Relaxed surfaces of CsHf20HTe8 (Pm)

Miller indices refer to the conventional cell with roughly a = 7.5 Å, b = 14.8 Å, c = 7.5 Å, beta = 90.0°. A slab's termination, or an adsorbate's site, needn't be the most stable one. Unless it was free, the lattice is the bulk crystal's, which may come from another functional.

A (010) slab (2 Cs, 2 H, 40 Hf and 16 Te atoms), relaxed in r2SCAN+rVV10:
60
Lattice="7.4898 0 0 -0.0007 14.9394 0 0 0 31.181" pbc="T T F"
Cs 0.007 0.001 8.347
Te 1.874 1.879 11.012
Te 5.616 1.859 11.022
Te 1.872 5.59 11.008
Te 5.618 5.603 11.012
Te 1.872 9.345 11.011
Te 5.618 9.327 11.02
Te 1.875 13.057 11.007
Te 5.616 13.07 11.012
Hf 0.013 7.464 12.327
Hf 3.731 7.464 12.329
Hf 3.753 11.193 12.349
Hf 3.731 14.934 12.34
Hf 3.753 3.746 12.351
Hf 7.482 3.741 12.351
Hf 7.482 11.197 12.351
Hf 0.014 14.933 12.386
Hf 5.614 1.821 14.071
Hf 1.874 1.887 14.097
Hf 1.873 5.605 14.091
Hf 5.616 5.648 14.09
Hf 5.616 9.288 14.069
Hf 1.874 9.355 14.096
Hf 1.873 13.074 14.093
Hf 5.615 13.116 14.09
Hf 0.021 0.006 15.595
Hf 3.724 0.006 15.591
H 5.617 3.065 15.592
Hf 0.023 3.753 15.593
Hf 3.721 3.754 15.59
Hf 0.02 7.475 15.586
Hf 3.724 7.475 15.59
H 5.617 10.535 15.589
Hf 0.023 11.223 15.588
Hf 3.72 11.223 15.591
Hf 5.616 1.818 17.112
Hf 1.874 1.886 17.085
Hf 1.874 5.604 17.088
Hf 5.615 5.646 17.091
Hf 5.613 9.291 17.11
Hf 1.873 9.357 17.084
Hf 1.873 13.074 17.09
Hf 5.616 13.118 17.091
Hf 3.753 3.724 18.832
Hf 7.483 3.728 18.83
Hf 0.015 7.464 18.795
Hf 3.731 7.464 18.841
Hf 3.753 11.215 18.83
Hf 7.481 11.211 18.83
Hf 0.013 14.934 18.854
Hf 3.731 14.934 18.852
Te 1.872 1.876 20.17
Te 5.618 1.857 20.161
Te 1.875 5.587 20.174
Te 5.617 5.601 20.169
Te 1.874 9.349 20.169
Te 5.616 9.329 20.159
Te 1.871 13.06 20.173
Te 5.618 13.072 20.169
Cs 0.006 7.471 22.834

A (010) slab (1 Cs, 1 H, 20 Hf and 8 Te atoms), relaxed in r2SCAN+rVV10 with the first 13 atoms held:
30
Lattice="7.4697 0 0 0.0003 7.4898 0 0 0 28.3628" pbc="T T F"
Hf 0.006 3.731 12.336
Hf 0.006 0.015 12.365
Hf 3.735 3.752 12.351
Hf 3.736 7.484 12.352
Hf 1.862 1.873 14.094
Hf 5.587 1.874 14.099
Hf 1.826 5.616 14.094
Hf 5.649 5.615 14.076
Hf 3.717 0.026 15.59
Hf 7.465 0.019 15.59
Hf 3.717 3.719 15.59
Hf 7.465 3.726 15.59
H 4.397 5.618 15.59
Cs 7.469 0.003 8.368
Te 1.883 1.876 10.995
Te 5.59 1.876 10.999
Te 1.871 5.616 11.002
Te 5.609 5.615 11.013
Hf 1.863 1.873 17.088
Hf 5.587 1.874 17.082
Hf 1.823 5.616 17.088
Hf 5.651 5.616 17.108
Hf 3.735 3.751 18.836
Hf 3.735 7.483 18.836
Hf 0.005 0.012 18.854
Hf 0.005 3.732 18.851
Te 1.88 1.872 20.165
Te 5.593 1.872 20.16
Te 1.869 5.617 20.16
Te 5.611 5.617 20.152
